Relaxed surfaces of YTc2 (P63/mmc)

Miller indices refer to the conventional cell with roughly a = 5.4 Å, c = 8.8 Å. A slab's termination, or an adsorbate's site, needn't be the most stable one. Unless it was free, the lattice is the bulk crystal's, which may come from another functional.

A (0001) slab (32 Tc and 16 Y atoms), relaxed in r2SCAN:
48
Lattice="5.36 0 0 0 9.2838 0 0 0 32.985" pbc="T T F"
Tc 0 0.064 8.109
Y 2.68 1.739 8.12
Y 0 6.152 8.2
Tc 0 1.806 9.736
Tc 1.455 8.498 9.785
Tc 3.905 8.498 9.785
Tc 1.351 3.954 9.861
Tc 4.009 3.954 9.861
Tc 2.68 6.131 9.854
Y 2.68 1.578 11.459
Y 0 6.21 11.501
Tc 0 9.281 11.966
Tc 2.68 4.678 12.222
Y 0 3.092 12.612
Y 2.68 7.766 12.615
Tc 1.348 0.796 14.262
Tc 4.012 0.796 14.262
Tc 2.68 2.982 14.285
Tc 1.271 5.453 14.283
Tc 4.089 5.453 14.283
Tc 0 7.802 14.277
Y 0 3.087 15.949
Y 2.68 7.751 15.945
Tc 2.68 4.651 16.381
Tc 0 9.275 16.604
Y 2.68 1.555 17.036
Y 0 6.175 17.04
Tc 0 1.66 18.7
Tc 1.332 3.846 18.723
Tc 4.028 3.846 18.723
Tc 2.68 6.124 18.708
Tc 1.409 8.473 18.702
Tc 3.951 8.473 18.702
Y 2.68 1.55 20.373
Y 0 6.159 20.37
Tc 0 9.248 20.763
Tc 2.68 4.645 21.019
Y 0 3.064 21.526
Y 2.68 7.715 21.484
Tc 1.329 0.688 23.124
Tc 4.031 0.688 23.124
Tc 0 7.794 23.131
Tc 2.68 2.836 23.249
Tc 1.225 5.427 23.2
Tc 4.135 5.427 23.2
Y 2.68 7.774 24.785
Y 0 2.903 24.865
Tc 2.68 4.578 24.876

A (0001) slab (16 Tc and 8 Y atoms), relaxed in r2SCAN with the first 12 atoms held:
24
Lattice="5.36 0 0 -2.68 4.6419 0 0 0 32.4321" pbc="T T F"
Tc 0 0 12.071
Y 0 3.095 12.624
Tc 1.375 0.794 14.282
Tc 3.985 0.794 14.282
Tc 2.68 3.054 14.282
Y 0 3.095 15.94
Tc 0 0 16.492
Y 2.68 1.547 17.045
Tc 0 1.588 18.703
Tc -1.305 3.848 18.703
Tc 1.305 3.848 18.703
Y 2.68 1.547 20.361
Tc 0 0 8.094
Y 2.68 1.547 8.108
Tc 0 1.638 9.833
Tc -1.262 3.823 9.833
Tc 1.262 3.823 9.833
Y 2.68 1.547 11.499
Tc 0 0 20.812
Y 0 3.095 21.498
Tc 1.345 0.776 23.145
Tc 4.015 0.776 23.145
Tc 2.68 3.089 23.145
Y 0 3.095 24.73

A (10-10) slab (24 Tc and 12 Y atoms), relaxed in r2SCAN:
36
Lattice="5.36 0 0 0 8.8425 0 0 0 27.7591" pbc="T T F"
Y 0 4.824 7.56
Y 0 8.44 7.56
Tc 2.68 6.632 8.062
Tc 1.268 2.211 8.516
Tc 4.092 2.211 8.516
Tc 2.68 0.14 9.101
Tc 2.68 4.281 9.101
Tc 1.223 6.632 9.978
Tc 4.137 6.632 9.978
Y 0 0.563 10.78
Y 0 3.858 10.78
Tc 2.68 2.211 10.953
Y 2.68 4.986 12.306
Tc 0 6.632 12.291
Y 2.68 8.278 12.306
Tc 1.356 2.211 13.114
Tc 4.005 2.211 13.114
Tc 0 0 13.88
Tc 0 4.421 13.88
Tc 1.356 6.632 14.645
Tc 4.005 6.632 14.645
Y 2.68 0.565 15.453
Tc 0 2.211 15.468
Y 2.68 3.856 15.453
Tc 2.68 6.632 16.806
Y 0 4.985 16.979
Y 0 8.279 16.979
Tc 1.223 2.211 17.781
Tc 4.137 2.211 17.781
Tc 2.68 4.562 18.659
Tc 2.68 8.702 18.659
Tc 1.268 6.632 19.244
Tc 4.092 6.632 19.244
Tc 2.68 2.211 19.697
Y 0 0.402 20.199
Y 0 4.019 20.199

A (10-12) slab (32 Tc and 16 Y atoms), relaxed in r2SCAN:
48
Lattice="5.36 0 0 0 12.8211 0 0 0 27.8395" pbc="T T F"
Y 0 3.382 7.653
Tc 1.432 0.736 8.242
Tc 3.928 0.736 8.242
Y 2.68 10.816 8.219
Tc 0 6.235 8.827
Tc 2.68 2.77 9.301
Tc 0 9.457 9.308
Tc 0 12.022 9.446
Y 2.68 7.608 9.602
Tc 1.368 4.836 10.104
Tc 3.992 4.836 10.104
Y 0 2.02 10.673
Y 2.68 0.079 10.917
Tc 1.41 10.081 11.185
Tc 3.95 10.081 11.185
Y 0 7.29 11.584
Tc 2.68 3.033 11.932
Tc 2.68 5.695 12.209
Tc 0 12.105 12.307
Tc 2.68 8.415 12.826
Y 0 4.29 12.972
Tc 1.341 1.455 13.455
Tc 4.019 1.455 13.455
Y 2.68 11.448 13.802
Y 0 9.585 14.037
Tc 1.339 6.757 14.384
Tc 4.021 6.757 14.384
Y 2.68 3.921 14.868
Tc 0 12.618 15.014
Tc 2.68 8.928 15.532
Tc 0 2.517 15.63
Tc 0 5.179 15.908
Y 2.68 0.922 16.255
Tc 1.27 10.951 16.654
Tc 4.09 10.951 16.654
Y 0 8.133 16.922
Y 2.68 6.192 17.167
Tc 1.312 3.376 17.735
Tc 4.048 3.376 17.735
Y 0 0.603 18.237
Tc 2.68 9.011 18.393
Tc 0 5.442 18.539
Tc 2.68 11.576 18.532
Tc 2.68 1.977 19.012
Tc 1.248 7.476 19.597
Tc 4.112 7.476 19.597
Y 0 10.217 19.621
Y 2.68 4.83 20.186

A (10-11) slab (48 Tc and 24 Y atoms), relaxed in r2SCAN:
72
Lattice="10.3402 0 0 -2.7785 10.3537 0 0 0 27.6301" pbc="T T F"
Tc 4.189 1.112 7.907
Y 6.977 4.691 8.041
Y 5.702 9.789 8.052
Tc 1.189 0.329 8.338
Tc -0.533 5.375 8.359
Y 1.936 3.304 8.559
Y 0.6 8.463 8.557
Tc 4.957 2.835 9.326
Tc 5.705 0.088 9.384
Tc 3.789 7.679 9.447
Tc 4.274 5.101 9.54
Tc 7.438 2.016 9.67
Tc 6.148 7.178 9.791
Tc -0.197 1.431 9.88
Tc -1.685 6.591 9.943
Tc -2.169 9.046 9.866
Tc -0.976 3.751 9.973
Y 2.909 0.781 10.578
Y 1.389 5.888 10.574
Tc 2.347 8.868 11.107
Y 5.352 9.745 11.283
Y 6.653 4.551 11.376
Tc 3.474 3.745 11.518
Tc -0.358 8.213 11.714
Tc 1.005 3.029 11.772
Y 5.707 1.525 12.18
Tc 8.726 2.276 12.206
Y 4.293 6.682 12.228
Tc 7.358 7.568 12.16
Y 0.571 0.146 12.809
Y -0.912 5.301 12.871
Tc 1.499 7.343 13.353
Tc 0.912 9.882 13.379
Tc 2.864 2.061 13.557
Tc 2.063 4.879 13.553
Tc 3.414 9.274 13.755
Tc 4.763 4.02 13.875
Tc 8.091 0.879 14.073
Tc 6.114 8.415 14.077
Tc 7.266 3.412 14.251
Tc 6.679 5.951 14.277
Y 0.044 2.794 14.821
Y -1.251 7.993 14.759
Tc 2.23 0.664 15.424
Y 3.885 6.611 15.402
Y 5.249 1.415 15.45
Tc 0.819 5.726 15.47
Tc 8.535 5.081 15.916
Tc 7.173 10.264 15.858
Tc 4.703 9.549 16.112
Y 2.825 3.548 16.347
Y 1.525 8.743 16.254
Tc 5.83 4.426 16.523
Y 8.047 2.159 17.052
Y 6.789 7.406 17.056
Tc -0.478 6.703 17.687
Tc -1.187 9.543 17.657
Tc 0.813 1.509 17.751
Tc 0.006 4.248 17.764
Tc 2.029 6.116 17.839
Tc 3.518 0.924 17.96
Tc 3.904 8.193 18.09
Tc 5.251 2.852 18.246
Tc 4.388 5.614 18.183
Tc 5.998 0.105 18.304
Y 7.577 4.83 19.074
Y 6.242 9.99 19.071
Tc -0.573 2.611 19.292
Tc -1.63 7.919 19.271
Y 2.476 3.504 19.578
Y 1.2 8.603 19.589
Tc 6.767 1.828 19.723
